Relaxed structures from a DFT study of one Mn atom on free-standing monolayer 1T-HfS2 with two S vacancies, one in each face and as close as they can be

They can include metastable forms and reference structures, such as a clean host or a free molecule. Learned potentials proposed many of the starting structures, and made any amorphous part.

A slab (Hf16MnS30, net moment 1 μB), relaxed in r2SCAN+rVV10:
47
Lattice="14.5334 0 0 -7.2667 12.5863 0 0 0 17" pbc="T T F"
S 4.619 2.669 6.934
S -0.933 5.755 6.931
S 2.755 5.775 6.932
S 9.957 5.751 6.932
S -2.751 8.905 6.931
S -0.89 12.088 6.932
S 0.895 2.559 6.957
S 8.171 2.619 7.026
S 11.719 2.63 6.952
S 6.351 5.771 7.027
S 8.135 8.838 6.953
S 0.915 8.922 6.967
S -4.605 12.085 6.957
S 4.54 8.988 7.055
S 2.785 12.028 7.055
Hf 2.891 1.671 8.234
Hf -0.98 1.832 8.346
Hf -0.923 7.861 8.339
Hf -6.172 10.826 8.346
Hf 0.918 4.768 8.355
Hf 11.747 4.774 8.405
Hf 2.692 7.827 8.403
Hf 10.006 7.79 8.405
Hf -2.68 11.001 8.355
Hf 0.855 11.007 8.403
Hf 6.424 1.567 8.48
Hf 9.994 1.567 8.458
Hf 8.172 4.721 8.487
Hf 4.567 4.783 8.48
Hf 6.352 7.875 8.458
Hf 4.32 10.888 8.671
S 4.466 0.532 9.797
S 2.692 3.605 9.797
S -2.7 6.834 9.844
S 0.876 6.802 9.823
S -0.94 9.947 9.823
S 8.16 0.499 9.905
S 11.875 0.551 9.864
S -0.886 3.682 9.871
S 6.353 3.67 9.922
S 10.01 3.677 9.894
S 4.51 6.821 9.904
S 8.187 6.834 9.894
S -4.523 9.983 9.87
S 6.413 10.013 9.864
S 2.62 9.906 10.02
Mn 6.777 12.306 10.069

A slab (Hf16MnS30, net moment 5 μB), relaxed in r2SCAN+rVV10:
47
Lattice="14.5334 0 0 -7.2667 12.5863 0 0 0 17" pbc="T T F"
S 4.611 2.665 6.936
S 9.948 5.746 6.93
S -0.94 5.751 6.93
S 2.748 5.771 6.932
S -2.758 8.9 6.929
S -0.897 12.084 6.932
S 0.888 2.555 6.956
S 8.163 2.614 7.029
S 11.711 2.624 6.952
S 6.343 5.766 7.029
S 8.126 8.833 6.952
S 0.908 8.917 6.968
S -4.611 12.081 6.956
S 4.532 8.985 7.06
S 2.779 12.022 7.061
Hf 2.882 1.666 8.235
Hf -0.987 1.827 8.343
Hf -0.931 7.855 8.339
Hf -6.179 10.821 8.343
Hf 0.91 4.763 8.355
Hf 11.739 4.769 8.402
Hf 2.683 7.821 8.405
Hf 9.998 7.785 8.402
Hf -2.689 10.996 8.355
Hf 0.846 11.003 8.406
Hf 6.415 1.562 8.481
Hf 9.985 1.563 8.46
Hf 8.164 4.716 8.491
Hf 4.559 4.778 8.481
Hf 6.344 7.869 8.46
Hf 4.31 10.882 8.679
S 4.457 0.527 9.798
S 2.683 3.6 9.798
S -2.71 6.829 9.842
S 0.866 6.797 9.823
S -0.95 9.941 9.823
S 8.152 0.495 9.907
S 11.87 0.546 9.866
S -0.894 3.677 9.869
S 6.345 3.666 9.924
S 10.002 3.673 9.894
S 4.503 6.816 9.907
S 8.18 6.83 9.894
S -4.532 9.977 9.869
S 6.406 10.011 9.865
S 2.608 9.899 10.025
Mn 6.777 12.306 10.071

A slab (Hf16MnS30, net moment 3 μB), relaxed in r2SCAN+rVV10:
47
Lattice="14.5334 0 0 -7.2667 12.5863 0 0 0 17" pbc="T T F"
S 8.221 2.655 6.816
S 10.008 5.801 6.799
S -2.756 8.953 6.803
S 0.918 8.954 6.824
S -0.923 12.106 6.751
S 4.433 2.629 6.89
S -0.851 5.734 6.932
S 2.632 5.768 6.898
S 6.329 5.822 6.855
S 4.554 9.035 6.916
S 8.146 9.047 6.919
S -4.666 12.148 6.941
S 2.837 12.088 6.908
S 11.984 2.604 6.975
Hf 6.4 1.621 8.22
Hf -0.931 7.942 8.222
Hf -2.688 11.034 8.223
Hf 0.887 11.073 8.219
Hf 10.007 1.609 8.299
Hf -2.776 4.811 8.318
Hf 4.534 4.772 8.301
Hf 8.164 4.765 8.271
Hf 2.741 7.924 8.276
Hf 6.353 7.912 8.31
Hf 9.97 7.876 8.276
Hf 2.837 1.537 8.472
Hf 0.916 4.942 8.542
Hf -6.22 10.959 8.545
Hf 4.398 10.968 8.537
Hf -0.985 1.807 8.717
S 8.146 0.565 9.689
S 6.357 3.687 9.712
S 9.97 3.723 9.725
S 4.518 6.84 9.739
S 8.185 6.827 9.726
S -2.722 6.896 9.711
S -0.907 10.017 9.671
S 4.607 0.524 9.765
S 2.708 3.7 9.766
S 0.88 6.983 9.809
S 0.966 0.609 9.879
S 11.706 0.615 9.925
S 6.354 9.862 9.882
S -4.455 9.964 9.851
S 2.63 9.983 9.856
S -0.94 3.838 9.982
Mn 6.344 12.053 10.249

A slab (Hf16MnS30, net moment 1 μB), relaxed in r2SCAN+rVV10:
47
Lattice="14.5334 0 0 -7.2667 12.5863 0 0 0 17" pbc="T T F"
Mn 6.295 10.507 6.683
S 11.771 2.615 7.127
S 4.674 2.716 7.082
S -0.933 5.799 7.138
S 0.873 2.521 7.206
S 8.192 2.655 7.235
S 2.757 5.796 7.167
S 9.945 5.803 7.188
S -2.777 8.969 7.177
S 0.917 8.952 7.166
S 4.558 8.978 7.248
S 8.085 8.969 7.203
S -0.918 12.09 7.21
S 6.374 5.853 7.256
S 2.824 12.047 7.31
S -4.734 12.1 7.341
Hf 2.964 1.737 8.4
Hf 0.922 4.784 8.545
Hf 13.482 1.741 8.553
Hf -2.787 4.831 8.608
Hf -0.936 7.899 8.567
Hf 2.716 7.897 8.644
Hf -2.752 11.033 8.646
Hf 0.889 11.017 8.626
Hf 6.437 1.59 8.678
Hf 9.956 1.585 8.67
Hf 4.583 4.822 8.679
Hf 8.173 4.765 8.706
Hf -4.568 7.911 8.663
Hf 6.333 7.871 8.795
Hf 8.112 10.9 8.772
Hf 4.516 10.99 8.93
S 4.47 0.594 10.023
S 2.689 3.633 9.981
S -0.903 3.655 10.001
S 0.865 6.799 10.022
S 8.182 0.523 10.143
S 11.894 0.592 10.096
S 6.351 3.688 10.107
S 10.023 3.701 10.082
S -2.72 6.835 10.08
S -4.542 9.965 10.124
S -0.938 9.979 10.057
S 4.478 6.816 10.179
S 8.193 6.825 10.15
S 2.646 9.911 10.156
S 6.362 9.972 10.317

A slab (Hf16MnS30, net moment 1 μB), relaxed in r2SCAN+rVV10:
47
Lattice="14.5334 0 0 -7.2667 12.5863 0 0 0 17" pbc="T T F"
Mn 12.227 0.215 6.683
S 4.678 2.701 7.084
S -2.723 8.89 7.141
S 8.139 8.899 7.132
S 11.8 2.532 7.205
S -0.9 5.709 7.179
S 9.987 5.723 7.191
S 2.735 5.757 7.213
S 6.384 5.778 7.239
S 0.933 8.916 7.169
S -4.657 12.092 7.207
S -0.88 12.088 7.169
S 2.773 12.054 7.249
S 0.834 2.449 7.34
S 8.246 2.605 7.257
S 4.567 9.019 7.31
Hf 2.974 1.709 8.4
Hf -2.673 11.005 8.548
Hf 0.901 4.699 8.647
Hf -0.905 7.838 8.569
Hf 10.045 7.769 8.613
Hf 2.708 7.86 8.628
Hf 8.238 10.819 8.556
Hf 0.918 11.002 8.648
Hf 6.456 1.57 8.681
Hf 8.202 4.707 8.709
Hf 11.822 4.686 8.667
Hf 4.585 4.792 8.682
Hf 6.339 7.842 8.672
Hf 9.974 1.559 8.795
Hf 13.486 1.585 8.772
Hf 4.496 11.013 8.929
S 4.478 0.524 9.981
S 2.736 3.584 10.024
S -0.959 9.948 10.025
S -4.565 9.989 10.004
S -0.919 3.68 10.125
S 6.357 3.666 10.11
S -2.719 6.824 10.084
S 0.895 6.796 10.059
S 4.532 6.835 10.146
S 8.204 6.84 10.085
S 6.447 10.018 10.098
S 8.131 0.482 10.18
S 9.996 3.693 10.152
S 2.627 9.933 10.159
S 11.806 0.533 10.317

A slab (Hf16MnS30, net moment 1 μB), relaxed in r2SCAN+rVV10:
47
Lattice="14.5334 0 0 -7.2667 12.5863 0 0 0 17" pbc="T T F"
Mn 12.211 0.239 6.682
S 4.627 2.692 7.121
S 11.8 2.55 7.228
S -0.927 5.731 7.194
S 2.724 5.778 7.22
S 9.976 5.753 7.216
S -2.744 8.898 7.172
S 0.918 8.93 7.19
S 8.121 8.945 7.189
S -4.647 12.064 7.18
S -0.9 12.096 7.181
S 2.76 12.061 7.245
S 0.808 2.508 7.275
S 8.221 2.615 7.259
S 6.362 5.786 7.25
S 4.56 9.039 7.31
Hf 2.878 1.675 8.397
Hf 0.888 4.71 8.636
Hf 10.022 7.806 8.645
Hf -0.906 7.86 8.602
Hf 2.706 7.895 8.645
Hf 8.217 10.914 8.608
Hf -2.683 11.022 8.567
Hf 6.423 1.572 8.678
Hf 8.188 4.723 8.712
Hf 11.823 4.681 8.686
Hf 4.557 4.788 8.68
Hf 6.335 7.888 8.68
Hf 0.938 11.014 8.664
Hf 13.535 1.546 8.766
Hf 9.981 1.569 8.773
Hf 4.535 11.071 8.918
S 4.449 0.54 9.992
S 2.709 3.576 10.023
S -4.582 10.023 10.046
S -0.959 9.964 10.043
S -0.905 3.67 10.127
S 6.335 3.67 10.107
S -2.727 6.834 10.084
S 0.893 6.804 10.065
S 4.516 6.837 10.126
S 8.191 6.844 10.098
S 6.427 9.982 10.13
S 8.121 0.501 10.156
S 9.986 3.697 10.153
S 2.648 9.955 10.171
S 11.789 0.572 10.318

A slab (Hf16MnS30, net moment 3 μB), relaxed in r2SCAN+rVV10:
47
Lattice="14.5334 0 0 -7.2667 12.5863 0 0 0 17" pbc="T T F"
Mn 0.897 0.524 6.752
S 8.181 8.736 7.012
S 4.61 2.594 7.144
S 11.697 2.612 7.149
S 0.887 2.714 7.119
S -4.464 11.961 7.071
S 6.275 11.968 7.122
S 6.361 5.594 7.19
S 4.534 8.877 7.235
S 2.633 12.054 7.233
S 8.148 2.558 7.328
S -0.942 5.749 7.274
S 2.722 5.736 7.262
S 9.964 5.679 7.287
S -2.727 8.852 7.273
S 0.884 8.889 7.287
S -0.904 12.012 7.308
Hf 8.227 10.768 8.278
Hf 2.843 1.608 8.463
Hf 13.462 1.618 8.456
Hf 6.326 7.635 8.458
Hf 4.402 11.041 8.526
Hf 0.888 4.664 8.691
Hf 4.501 4.654 8.724
Hf 11.805 4.701 8.723
Hf -0.922 7.811 8.729
Hf 2.708 7.805 8.698
Hf 10.017 7.765 8.678
Hf -2.766 10.966 8.697
Hf 6.354 1.503 8.781
Hf 9.929 1.544 8.777
Hf 8.171 4.634 8.776
Hf 0.839 10.955 8.779
S -4.742 9.973 10.021
S 11.906 0.428 10.058
S 4.404 0.487 10.09
S -0.905 3.53 10.082
S 2.688 3.541 10.085
S 0.913 6.755 10.146
S 4.61 6.809 10.102
S 8.094 6.842 10.067
S 2.807 9.948 10.108
S 8.163 0.471 10.248
S 6.324 3.622 10.175
S 9.997 3.624 10.196
S -2.768 6.776 10.199
S -0.981 9.922 10.183

A slab (Hf16S30), relaxed in r2SCAN+rVV10:
46
Lattice="14.5334 0 0 -7.2667 12.5863 0 0 0 17" pbc="T T F"
S 0.891 2.548 7.05
S 4.67 2.688 6.953
S -0.904 5.755 7.017
S 2.782 5.776 7.013
S 9.992 5.76 7.048
S -2.727 8.913 7.017
S 0.942 8.926 7.019
S -4.607 12.071 7.05
S -0.866 12.095 7.013
S 8.238 2.637 7.108
S 11.843 2.586 7.065
S 6.41 5.803 7.108
S 8.168 8.949 7.065
S 4.587 9 7.155
S 2.829 12.045 7.155
Hf 2.92 1.678 8.248
Hf 0.942 4.735 8.427
Hf -0.888 7.869 8.421
Hf -2.687 11.022 8.427
Hf 6.44 1.588 8.528
Hf -0.952 1.703 8.502
Hf -2.728 4.776 8.496
Hf 4.603 4.77 8.528
Hf -4.487 7.823 8.495
Hf 2.716 7.825 8.471
Hf -6.261 10.898 8.501
Hf 0.876 11.013 8.471
Hf 10.005 1.578 8.566
Hf 8.207 4.73 8.574
Hf 6.376 7.862 8.567
Hf 4.394 10.919 8.755
S 4.49 0.55 9.844
S 2.729 3.6 9.845
S 11.929 0.527 9.947
S -0.85 3.654 9.932
S -2.675 6.838 9.946
S 0.907 6.795 9.889
S -4.521 10.01 9.931
S -0.921 9.961 9.889
S 6.428 10.054 9.946
S 8.186 0.505 9.984
S 6.378 3.674 9.98
S 10.047 3.685 9.978
S 4.537 6.824 9.984
S 8.222 6.845 9.978
S 2.646 9.91 10.047
